Relaxed point defects in ErSbO4 (P-1)

Each is one defect in a periodic cell, named by the atoms that it adds and removes. Nearby atoms may have rearranged, and its site needn't be the most stable one. Unless it was free, the lattice is the bulk crystal's, which may come from another functional.

Sb in place of one O atom (Er16O63Sb17, charge +7), relaxed in r2SCAN:
96
Lattice="-10.6042 -0.0016 -0.0187 -5.0809 -6.3064 7.4447 -4.9877 8.564 7.4435" pbc="T T T"
O -7.371 -0.261 1.144
O -2.049 -0.3 1.114
O -5.315 1.259 2.319
O -10.66 1.227 2.366
Er -9.198 -0.355 2.522
Er -3.762 -0.404 2.504
O -7.932 1.664 2.669
O -10.675 -1.958 2.831
O -2.597 1.726 2.773
O -5.349 -1.877 2.92
Er -6.435 1.79 4.124
O -13.327 -0.597 4.451
Er -11.928 1.538 4.549
O -10.198 2.948 4.454
O -4.82 3.161 4.567
Er -11.735 -2.234 4.69
Er -6.371 -2.246 4.752
O -13.134 -3.867 4.855
O -7.793 -3.809 4.916
O -10.451 -0.115 4.869
Er -6.176 5.256 4.948
O -7.576 3.497 4.974
Er -11.54 5.348 5.01
O -7.826 0.2 5.149
O -12.749 3.566 5.077
O -5.352 0.157 5.288
Sb -9.173 3.203 6.031
Sb -14.54 -4.172 6.147
Sb -9.204 -4.247 6.147
O -9.852 -2.344 6.128
O -4.519 -2.23 6.09
O -13.638 1.381 6.147
Sb -14.188 -0.498 6.195
Sb -14.261 3.272 6.187
O -4.323 5.125 6.202
Sb -14.148 6.997 6.222
Sb -9.265 -0.548 6.287
O -9.619 5.059 6.259
Sb -8.82 6.955 6.276
O -10.916 -5.012 6.817
Sb -6.514 0.699 6.807
O -5.624 -4.955 6.87
O -12.479 -1.204 6.866
O -10.763 2.457 6.94
O -7.145 6.047 6.987
O -12.471 6.179 6.995
O -8.104 1.955 7.134
O -5.51 2.441 7.077
O -7.319 -1.087 7.151
O -8.249 -3.859 7.84
O -13.565 -3.844 7.808
O -15.466 -0.162 7.779
O -15.072 7.264 7.935
O -9.911 -0.19 8.026
O -13.459 3.485 7.971
O -9.766 7.229 7.971
Sb -11.877 -4.701 8.458
Sb -6.566 -4.733 8.559
O -16.308 -2.902 8.625
Sb -6.166 6.468 8.649
O -11.095 -2.865 8.698
Sb -11.68 -0.959 8.687
O -12.393 0.887 8.72
Sb -11.707 2.743 8.667
O -16.092 4.582 8.702
Sb -11.499 6.518 8.694
O -6.837 0.838 8.831
O -10.944 4.624 8.785
Sb -6.197 2.813 8.917
Sb -6.278 -1.131 9.005
O -13.26 -1.309 9.682
O -7.642 6.096 9.828
Er -14.469 -3.061 9.903
Er -9.183 -2.988 9.879
O -10.228 2.43 9.902
O -7.864 -1.311 9.983
O -15.484 2.377 10.143
O -12.883 6.296 10.092
O -7.598 2.942 10.174
Er -14.194 4.52 10.151
Er -9.121 4.554 10.167
O -10.555 -0.876 10.325
Er -14.043 0.723 10.322
Er -8.95 0.72 10.28
O -15.687 -0.927 10.449
O -12.79 2.849 10.354
O -18.111 0.599 11.992
O -15.365 4.312 11.969
O -10.148 4.377 12.009
O -12.803 0.49 12.063
Er -16.863 2.667 12.213
Er -11.562 2.653 12.162
O -10.082 0.985 12.4
O -15.385 0.99 12.513
O -13.324 2.535 13.598
O -18.686 2.577 13.581

Sb in place of one O atom (Er16O63Sb17, charge -1), loosely relaxed in r2SCAN:
96
Lattice="-10.6042 -0.0016 -0.0187 -5.0809 -6.3064 7.4447 -4.9877 8.564 7.4435" pbc="T T T"
Sb -6.611 1.423 1.245
O -2.018 -0.262 1.315
O -7.327 -0.382 1.351
O -10.472 1.254 2.362
O -5.177 1.26 2.49
Er -3.789 -0.453 2.733
Er -9.125 -0.443 2.775
O -10.755 -2.015 2.879
O -5.409 -1.966 2.892
O -2.435 1.762 2.903
O -7.851 1.652 2.991
O -13.13 -0.6 4.508
O -7.849 -0.635 4.558
O -10.308 3.11 4.642
O -4.97 3.185 4.563
Er -11.854 1.52 4.729
Er -6.567 1.599 4.714
Er -11.666 -2.24 4.878
Er -6.317 -2.155 4.854
O -10.375 -0.119 4.927
O -5.101 0.014 4.918
Er -11.526 5.247 4.877
Er -6.266 5.286 4.857
O -12.932 3.63 5.029
O -7.68 3.626 5.044
O -7.684 -3.827 5.078
Sb -14.601 -4.4 5.968
O -4.432 -2.176 5.996
Sb -14.269 -0.379 6.149
O -13.636 1.465 6.111
Sb -9.147 -4.212 6.244
O -9.776 -2.308 6.173
Sb -8.94 -0.486 6.217
O -8.32 1.398 6.154
Sb -14.42 3.267 6.195
O -9.696 5.119 6.201
O -4.443 5.127 6.223
Sb -14.165 6.91 6.209
Sb -8.896 6.965 6.245
Sb -9.135 3.215 6.264
O -5.76 -5.096 6.843
O -7.186 -1.248 6.913
O -12.37 -0.755 6.906
O -5.51 2.468 6.926
O -12.442 6.139 6.942
O -7.142 6.204 6.918
O -10.677 -5.179 6.954
O -10.848 2.469 6.985
Sb -13.121 -3.071 7.53
O -15.123 -0.193 7.921
O -13.483 3.509 7.942
O -15.076 7.207 7.945
O -9.824 7.207 7.95
O -8.205 -3.926 7.973
O -9.782 -0.085 7.954
O -8.151 3.48 7.95
Sb -6.463 -4.702 8.637
Sb -6.221 -1.002 8.635
Sb -6.417 2.699 8.633
Sb -6.212 6.478 8.648
O -16.223 -2.877 8.68
O -10.82 -2.668 8.727
Sb -11.466 -0.818 8.745
O -7.003 0.829 8.654
Sb -11.745 2.777 8.712
O -16.269 4.554 8.709
O -10.867 4.557 8.731
Sb -11.511 6.399 8.694
O -12.379 0.939 8.839
O -7.776 6.119 9.703
O -7.747 -1.337 9.76
O -13.029 6.031 9.838
O -12.964 -1.275 9.947
O -10.261 2.347 9.902
O -15.578 2.365 9.898
Er -9.081 -2.981 10.04
Er -14.431 4.439 10.026
Er -8.759 0.721 10.131
Er -8.965 4.381 10.069
Er -14.378 -2.974 10.211
Er -14.152 0.697 10.21
O -15.726 -0.885 10.315
O -7.531 2.709 10.278
O -10.372 -0.729 10.396
O -12.862 2.932 10.359
O -10.161 4.238 11.899
O -18.192 0.415 11.962
O -12.886 0.533 12.004
O -15.319 4.273 12.023
O -18.159 4.591 11.981
Er -16.845 2.668 12.071
Er -11.647 2.627 12.17
O -15.425 0.994 12.405
O -10.128 1.058 12.499
O -18.547 2.425 13.563
O -13.325 2.502 13.611

Sb in place of one O atom (Er16O63Sb17, charge -3), loosely relaxed in r2SCAN:
96
Lattice="-10.6042 -0.0016 -0.0187 -5.0809 -6.3064 7.4447 -4.9877 8.564 7.4435" pbc="T T T"
O -7.331 -0.269 1.236
O -2.08 -0.264 1.287
O -10.575 1.177 2.448
O -5.237 1.214 2.435
Er -9.098 -0.442 2.7
Er -3.819 -0.438 2.748
O -10.688 -1.976 2.852
O -5.417 -1.969 2.859
O -7.777 1.676 2.923
O -2.517 1.764 2.894
O -7.871 -0.77 4.46
O -13.188 -0.625 4.513
O -4.848 3.19 4.479
O -10.195 3.011 4.593
Er -11.802 1.545 4.684
Er -6.367 1.671 4.65
Er -11.691 -2.186 4.763
O -10.486 -0.211 4.831
Er -11.603 5.322 4.775
Er -6.273 -2.176 4.928
Er -6.219 5.286 4.869
O -5.086 -0.1 4.988
O -12.843 3.614 5.007
O -12.942 -3.857 5.14
O -7.703 -3.814 5.06
O -7.577 3.634 5.069
O -9.789 5.198 5.98
Sb -9.085 -0.7 6.114
O -13.508 1.379 6.119
O -4.339 5.155 6.132
Sb -9.194 -4.276 6.2
Sb -14.487 -4.215 6.224
O -9.912 -2.449 6.203
O -4.404 -2.313 6.177
Sb -14.22 -0.454 6.222
Sb -14.301 3.256 6.182
Sb -14.206 6.986 6.21
Sb -8.89 6.953 6.155
Sb -9.153 3.365 6.307
O -5.608 -4.977 6.945
O -12.561 -1.273 6.927
O -11.012 2.536 6.91
O -5.271 2.46 6.87
O -12.442 6.249 6.889
O -7.112 6.321 6.885
O -10.866 -5.046 6.965
O -7.021 -1.497 6.978
Sb -7.856 1.278 7.239
O -8.26 -4.004 7.931
O -10.11 -0.318 7.896
O -8.436 4.174 7.95
O -9.789 7.206 7.894
O -15.132 7.321 7.909
O -13.567 -4.003 7.974
O -15.088 -0.262 7.962
O -13.473 3.551 7.955
O -16.068 4.709 8.623
Sb -11.51 6.465 8.626
Sb -11.812 -4.724 8.658
Sb -6.511 -4.721 8.676
O -16.232 -2.963 8.731
O -11.077 -2.896 8.735
Sb -6.196 -1.073 8.706
Sb -11.688 -0.967 8.709
Sb -11.799 2.714 8.667
O -11.016 4.579 8.737
Sb -6.212 6.496 8.657
O -12.526 0.873 8.799
Sb -6.305 2.847 8.753
O -17.02 0.692 9.479
O -7.815 -1.394 9.737
O -13.055 6.144 9.706
Er -9.181 -2.996 9.922
O -13.134 -1.389 9.851
O -10.293 2.345 9.871
Er -9.098 4.449 9.946
O -7.644 6.114 9.919
O -15.454 2.579 10.028
Er -14.431 -3.092 10.077
Er -8.789 0.701 10.122
Er -14.339 4.493 10.058
Er -14.338 0.663 10.168
O -10.461 -0.855 10.342
O -15.627 -1.169 10.372
O -7.622 2.898 10.44
O -12.793 2.963 10.365
O -12.91 0.499 11.927
O -18.229 0.533 11.981
O -15.308 4.251 12.013
O -9.992 4.272 12.033
Er -16.91 2.697 12.114
Er -11.556 2.699 12.119
O -15.446 1.062 12.349
O -10.154 1.064 12.447
O -18.653 2.532 13.605
O -13.338 2.505 13.56

Sb in place of one O atom (Er16O63Sb17, charge +2, atomic moments summing to 0.8 μB), loosely relaxed in r2SCAN:
96
Lattice="-10.6042 -0.0016 -0.0187 -5.0809 -6.3064 7.4447 -4.9877 8.564 7.4435" pbc="T T T"
O -7.312 -0.302 1.249
O -2.054 -0.275 1.285
O -10.568 1.21 2.373
O -5.286 1.228 2.473
Er -9.113 -0.414 2.697
Er -3.787 -0.442 2.757
O -7.863 1.68 2.831
O -10.69 -2.001 2.897
O -5.354 -2.043 2.869
O -2.525 1.762 2.889
O -10.333 3.222 4.332
O -13.107 -0.578 4.54
O -7.714 -0.541 4.466
Er -6.345 1.522 4.45
O -4.796 3.093 4.543
O -7.386 3.62 4.631
Er -11.875 1.544 4.671
Er -6.248 -2.199 4.849
Er -11.615 -2.15 4.868
O -10.331 -0.082 4.857
O -5.043 -0.142 4.926
Er -11.515 5.256 4.885
Er -6.145 5.347 4.949
O -12.926 -3.848 5.058
O -7.632 -3.822 5.124
O -12.814 3.588 5.204
Sb -8.928 3.381 5.693
O -9.572 5.156 6.038
O -9.75 -2.318 6.146
O -4.422 -2.341 6.137
Sb -8.851 -0.581 6.1
Sb -14.455 -4.236 6.165
Sb -9.16 -4.204 6.232
Sb -14.234 -0.487 6.216
O -13.622 1.383 6.179
Sb -14.402 3.209 6.226
O -4.328 5.137 6.195
Sb -8.836 7.001 6.245
Sb -14.12 6.961 6.305
O -10.855 -4.988 6.949
O -5.584 -4.976 6.922
O -7.122 -1.351 6.902
O -5.554 2.527 6.939
O -12.541 -1.231 6.953
O -11.024 2.273 6.997
O -12.415 6.151 6.978
O -7.112 6.209 6.963
Sb -9.239 1.635 7.731
O -13.534 -3.959 7.89
O -10.06 -0.325 7.93
O -15.203 -0.211 7.892
O -8.267 -3.935 7.969
O -13.591 3.507 8.019
O -8.053 3.519 8.007
O -9.771 7.161 7.95
O -15.092 7.253 7.971
Sb -11.826 -4.732 8.621
Sb -6.528 -4.71 8.649
Sb -6.283 -0.97 8.645
O -16.343 -2.872 8.67
O -11.077 -2.881 8.748
Sb -11.704 -0.985 8.743
O -7.051 0.893 8.731
Sb -11.915 2.752 8.691
Sb -6.355 2.778 8.74
O -10.932 4.506 8.689
O -16.175 4.604 8.727
Sb -11.49 6.434 8.69
Sb -6.198 6.479 8.709
O -12.476 0.875 8.86
O -10.139 2.217 9.56
Er -14.48 -3.071 9.811
O -13.248 -1.332 9.791
O -7.837 -1.306 9.779
Er -9.164 -2.995 9.941
O -12.99 6.102 9.857
O -7.696 6.097 9.864
O -15.52 2.395 9.951
Er -9.031 4.436 9.989
Er -14.373 4.484 10.078
O -15.853 -0.787 10.299
Er -14.202 0.673 10.287
O -10.502 -0.861 10.377
O -7.51 2.832 10.406
O -12.717 2.972 10.44
Er -8.783 0.589 10.47
O -12.797 0.572 12.032
O -15.248 4.241 12.032
O -9.941 4.169 11.959
O -18.085 0.51 12.092
Er -16.838 2.694 12.184
Er -11.574 2.695 12.315
O -15.373 1.041 12.437
O -10.023 1.047 12.436
O -18.602 2.517 13.635
O -13.316 2.55 13.692

Sb in place of one O atom (Er16O63Sb17, charge +4, atomic moments summing to 0.8 μB), loosely relaxed in r2SCAN:
96
Lattice="-10.6042 -0.0016 -0.0187 -5.0809 -6.3064 7.4447 -4.9877 8.564 7.4435" pbc="T T T"
O -7.31 -0.301 1.272
O -2.054 -0.277 1.283
O -10.586 1.228 2.394
O -5.287 1.248 2.473
Er -9.108 -0.397 2.682
Er -3.794 -0.427 2.744
O -7.856 1.709 2.837
O -10.659 -1.996 2.899
O -5.33 -2.048 2.877
O -2.538 1.762 2.884
O -10.297 3.224 4.354
O -13.123 -0.558 4.542
O -7.767 -0.501 4.537
Er -6.342 1.532 4.462
O -4.807 3.125 4.548
Er -11.89 1.547 4.657
Er -11.694 -2.182 4.801
Er -6.259 -2.201 4.821
O -7.404 3.57 4.795
O -10.337 -0.06 4.934
O -5.067 -0.145 4.928
Er -11.548 5.293 4.869
O -12.973 -3.87 5.019
Er -6.144 5.334 4.953
O -7.673 -3.806 5.118
O -12.793 3.581 5.201
Sb -9.002 3.46 5.762
O -4.443 -2.334 6.138
Sb -8.931 -0.716 6.091
O -9.661 5.187 6.115
Sb -14.472 -4.232 6.176
Sb -9.189 -4.243 6.229
O -9.862 -2.384 6.152
Sb -14.253 -0.476 6.214
O -13.617 1.387 6.187
Sb -14.385 3.22 6.226
O -4.315 5.146 6.193
Sb -14.119 6.974 6.332
Sb -8.841 7.012 6.266
O -10.881 -5.014 6.939
O -5.595 -4.97 6.927
O -7.231 -1.293 6.927
O -12.541 -1.22 6.949
O -10.875 2.331 6.948
O -5.541 2.518 6.938
O -12.415 6.149 6.996
O -7.142 6.162 6.993
Sb -9.111 1.569 7.677
O -13.533 -3.942 7.889
O -9.935 -0.325 7.888
O -15.273 -0.182 7.873
O -8.11 3.399 7.892
O -8.278 -3.924 7.954
O -13.537 3.503 8.007
O -9.765 7.18 7.975
O -15.093 7.269 7.987
Sb -11.829 -4.729 8.619
Sb -6.543 -4.708 8.646
O -7.248 0.937 8.642
Sb -11.843 2.752 8.642
O -16.368 -2.855 8.655
O -11.057 -2.869 8.722
Sb -11.691 -0.994 8.721
Sb -6.313 -0.968 8.658
Sb -6.32 2.792 8.721
O -10.881 4.495 8.712
O -16.167 4.606 8.723
Sb -11.478 6.433 8.701
Sb -6.187 6.487 8.717
O -12.402 0.874 8.801
O -9.974 2.109 9.392
Er -14.482 -3.066 9.793
O -13.223 -1.331 9.804
O -7.829 -1.29 9.83
Er -9.163 -3.005 9.94
O -15.495 2.353 9.902
O -12.951 6.109 9.907
O -7.652 6.1 9.918
Er -9.004 4.462 10.035
Er -14.321 4.464 10.084
O -10.51 -0.851 10.344
O -15.867 -0.74 10.285
Er -14.16 0.676 10.283
O -7.466 2.876 10.348
O -12.614 2.938 10.409
Er -8.809 0.567 10.527
O -15.247 4.186 12.008
O -9.963 4.163 11.957
O -12.802 0.549 12.059
O -18.077 0.56 12.115
Er -16.85 2.681 12.193
O -15.361 1.045 12.436
O -10.032 1.037 12.447
Er -11.579 2.697 12.35
O -18.616 2.528 13.656
O -13.305 2.545 13.72

Sb in place of one O atom (Er16O63Sb17, charge +6, atomic moments summing to 0.7 μB), loosely relaxed in r2SCAN:
96
Lattice="-10.6042 -0.0016 -0.0187 -5.0809 -6.3064 7.4447 -4.9877 8.564 7.4435" pbc="T T T"
O -2.069 -0.281 1.139
O -7.371 -0.251 1.21
O -10.648 1.24 2.407
O -5.356 1.255 2.404
Er -3.792 -0.417 2.508
Er -9.146 -0.386 2.672
O -7.947 1.721 2.719
O -2.61 1.717 2.796
O -10.725 -1.893 2.871
O -5.378 -1.901 2.911
Er -6.55 1.732 4.237
O -13.336 -0.633 4.438
Er -11.902 1.552 4.537
O -10.182 3.022 4.472
O -7.92 -0.557 4.621
O -4.868 3.122 4.582
Er -11.664 -2.2 4.782
Er -6.423 -2.208 4.762
O -7.777 -3.834 4.934
Er -6.175 5.311 4.939
O -13.082 -3.799 4.963
O -10.497 -0.048 4.974
Er -11.544 5.359 5.01
O -12.74 3.559 5.104
O -7.546 3.573 5.067
O -5.375 0.157 5.331
O -4.541 -2.22 6.127
O -13.642 1.363 6.133
Sb -9.155 3.238 6.051
Sb -14.534 -4.161 6.171
Sb -9.203 -4.209 6.177
O -9.816 -2.318 6.171
Sb -14.153 -0.529 6.189
Sb -9.112 -0.51 6.195
Sb -14.281 3.266 6.178
O -4.31 5.132 6.167
Sb -14.153 7.013 6.237
O -8.085 1.381 6.3
O -9.633 5.099 6.253
Sb -8.825 6.981 6.259
O -10.905 -4.999 6.867
O -5.627 -4.933 6.899
O -12.476 -1.234 6.877
Sb -6.287 0.728 6.958
O -10.623 2.405 7.008
O -7.124 6.123 6.958
O -12.454 6.214 6.966
O -7.2 -1.05 7.097
O -5.498 2.501 7.094
O -8.241 -3.857 7.876
O -13.58 -3.846 7.852
O -15.359 -0.151 7.873
O -13.43 3.482 7.941
O -15.08 7.297 7.931
O -9.844 -0.234 7.965
O -9.787 7.255 7.953
Sb -11.885 -4.696 8.505
Sb -6.555 -4.732 8.595
O -16.33 -2.889 8.664
O -11.095 -2.864 8.708
Sb -11.617 -0.936 8.659
O -12.363 0.903 8.68
Sb -11.7 2.757 8.669
O -10.915 4.616 8.728
O -16.005 4.682 8.685
Sb -11.508 6.511 8.672
Sb -6.157 6.515 8.656
O -6.948 0.882 8.803
Sb -6.388 3.028 8.945
Sb -6.351 -1.137 9.029
O -13.222 -1.272 9.668
O -7.682 6.053 9.74
Er -14.467 -3.008 9.891
Er -9.229 -3.026 9.92
O -10.218 2.442 9.884
O -12.935 6.181 9.937
O -7.909 -1.325 10.027
O -15.581 2.425 10.042
Er -14.231 4.479 10.143
Er -9.158 4.55 10.175
O -10.544 -0.85 10.326
Er -8.953 0.738 10.318
Er -14.081 0.765 10.262
O -12.798 2.838 10.345
O -15.719 -0.892 10.434
O -7.644 2.93 10.425
O -12.827 0.52 12.027
O -18.125 0.589 12.01
O -15.359 4.32 11.996
O -10.111 4.338 12.034
Er -16.863 2.689 12.242
Er -11.584 2.677 12.187
O -10.084 1.018 12.407
O -15.386 1.01 12.482
O -18.677 2.588 13.606
O -13.337 2.555 13.616

Sb in place of one O atom (Er16O63Sb17, charge -2, atomic moments summing to 0.9 μB), loosely relaxed in r2SCAN:
96
Lattice="-10.6042 -0.0016 -0.0187 -5.0809 -6.3064 7.4447 -4.9877 8.564 7.4435" pbc="T T T"
O -7.338 -0.281 1.239
O -2.07 -0.262 1.288
O -10.569 1.182 2.459
O -5.256 1.206 2.452
Er -9.098 -0.446 2.708
Er -3.81 -0.424 2.749
O -10.682 -1.989 2.851
O -5.404 -1.98 2.858
O -7.8 1.664 2.913
O -2.515 1.754 2.903
O -7.853 -0.743 4.488
O -13.18 -0.598 4.527
O -4.879 3.155 4.522
Er -6.411 1.64 4.631
O -10.266 3.107 4.574
Er -11.816 1.555 4.716
Er -11.69 -2.168 4.765
Er -11.595 5.297 4.795
Er -6.254 -2.187 4.908
O -10.441 -0.187 4.882
Er -6.221 5.278 4.88
O -5.101 -0.101 4.999
O -12.881 3.616 5.015
O -7.62 3.641 4.989
O -12.921 -3.855 5.141
O -7.675 -3.816 5.076
Sb -9.03 -0.746 6.142
O -13.563 1.393 6.139
O -9.789 5.22 6.064
O -4.352 5.16 6.145
Sb -9.177 -4.288 6.199
Sb -14.471 -4.215 6.225
O -9.9 -2.466 6.176
O -4.411 -2.315 6.181
Sb -14.234 -0.456 6.229
Sb -14.328 3.263 6.203
Sb -14.194 6.985 6.202
Sb -8.879 6.98 6.168
Sb -9.16 3.397 6.259
O -5.591 -4.975 6.948
O -12.557 -1.261 6.92
O -11.03 2.531 6.895
O -5.346 2.54 6.937
O -12.441 6.239 6.892
O -7.106 6.325 6.886
O -10.855 -5.058 6.961
O -7.078 -1.471 6.98
Sb -7.975 1.333 7.228
O -8.256 -4.003 7.941
O -10.053 -0.403 7.907
O -9.777 7.215 7.912
O -15.124 7.292 7.91
O -13.558 -3.998 7.971
O -15.126 -0.236 7.951
O -13.476 3.554 7.966
O -8.237 4.107 7.957
Sb -11.507 6.463 8.628
Sb -11.812 -4.736 8.652
Sb -6.502 -4.719 8.682
O -16.222 -2.953 8.729
O -11.073 -2.913 8.74
Sb -6.208 -1.078 8.716
Sb -11.678 -0.993 8.695
Sb -11.787 2.719 8.658
Sb -6.37 2.855 8.723
O -10.963 4.579 8.69
O -16.133 4.673 8.651
Sb -6.217 6.497 8.66
O -12.471 0.863 8.785
O -6.595 0.715 9.345
O -13.032 6.116 9.736
O -13.152 -1.373 9.815
O -7.802 -1.423 9.778
O -10.282 2.366 9.874
Er -9.093 4.473 9.939
O -7.646 6.132 9.932
Er -9.181 -3.013 9.958
O -15.499 2.527 9.956
Er -14.354 4.466 10.032
Er -14.426 -3.074 10.083
Er -14.267 0.683 10.169
Er -8.829 0.672 10.15
O -10.473 -0.876 10.347
O -15.648 -1.076 10.36
O -12.802 2.934 10.358
O -7.567 2.941 10.383
O -12.895 0.494 11.94
O -18.203 0.539 11.97
O -15.273 4.204 12
O -9.956 4.265 12.018
Er -16.894 2.691 12.115
Er -11.534 2.702 12.113
O -15.426 1.066 12.357
O -10.127 1.056 12.414
O -18.644 2.53 13.597
O -13.301 2.509 13.57

Sb in place of one Er atom (Er15O64Sb17, charge +2), loosely relaxed in r2SCAN:
96
Lattice="-10.6042 -0.0016 -0.0187 -5.0809 -6.3064 7.4447 -4.9877 8.564 7.4435" pbc="T T T"
O -7.334 -0.246 1.356
O -1.979 -0.243 1.377
O -10.379 1.306 2.358
O -5.252 1.239 2.509
Er -9.1 -0.538 2.781
Er -3.81 -0.466 2.777
O -10.714 -2.021 2.885
O -5.418 -2.015 2.881
O -2.391 1.815 2.914
O -7.813 1.865 2.926
O -10.095 3.14 4.3
O -13.107 -0.59 4.553
O -7.808 -0.618 4.563
O -4.869 3.124 4.573
Er -11.831 1.551 4.757
Er -6.474 1.573 4.773
Er -11.561 -2.164 4.89
Er -6.268 -2.17 4.894
Er -11.565 5.331 4.875
O -10.363 -0.112 4.955
O -5.062 -0.118 4.979
Er -6.205 5.294 4.955
O -7.604 -3.848 5.083
O -12.826 3.593 5.109
O -7.506 3.599 5.141
O -12.885 -3.828 5.167
O -8.304 1.396 6.138
O -9.694 5.101 6.123
Sb -14.455 -4.205 6.197
Sb -9.121 -4.222 6.212
O -9.711 -2.324 6.188
O -4.432 -2.315 6.213
Sb -14.226 -0.472 6.225
Sb -8.917 -0.481 6.24
O -13.577 1.39 6.174
Sb -14.379 3.23 6.214
Sb -9.055 3.241 6.203
O -4.342 5.134 6.2
Sb -14.183 6.988 6.233
Sb -8.876 6.961 6.218
O -10.807 2.471 6.835
O -12.512 -1.261 6.938
O -12.44 6.255 6.93
O -10.828 -4.992 6.967
O -5.564 -4.905 6.969
O -7.162 -1.236 6.961
O -5.498 2.462 6.952
O -7.15 6.227 6.952
O -15.16 -0.168 7.927
O -9.902 -0.219 7.93
O -13.465 3.464 7.947
O -8.179 3.512 7.946
O -15.123 7.248 7.943
O -9.802 7.207 7.942
O -13.555 -3.922 8.027
O -8.183 -3.925 7.964
Sb -11.748 2.699 8.624
Sb -11.745 -4.725 8.661
Sb -6.478 -4.691 8.669
O -10.991 -2.882 8.714
Sb -11.608 -1.012 8.659
Sb -6.263 -0.881 8.692
O -7.13 0.907 8.694
Sb -6.452 2.755 8.667
O -10.95 4.549 8.663
O -16.227 4.576 8.673
Sb -11.515 6.456 8.661
Sb -6.217 6.465 8.686
O -16.11 -2.811 8.836
O -12.417 0.791 8.765
O -13.326 -1.578 9.733
O -7.817 -1.338 9.76
O -10.277 2.34 9.841
O -13.041 6.079 9.782
O -7.739 6.096 9.818
Sb -14.393 -3.239 9.894
O -15.593 2.385 9.897
Er -9.119 -3.015 10.013
Er -14.39 4.398 9.999
Er -9.108 4.42 9.966
Er -14.2 0.73 10.208
Er -8.866 0.691 10.187
O -10.573 -0.87 10.33
O -15.88 -0.654 10.338
O -12.825 2.853 10.316
O -7.538 2.904 10.348
O -12.879 0.478 11.978
O -18.192 0.553 11.987
O -15.234 4.233 12.014
O -9.921 4.223 12
Er -16.872 2.698 12.138
Er -11.569 2.684 12.121
O -10.124 1.035 12.444
O -15.418 1.053 12.439
O -13.296 2.515 13.629
O -18.623 2.549 13.661
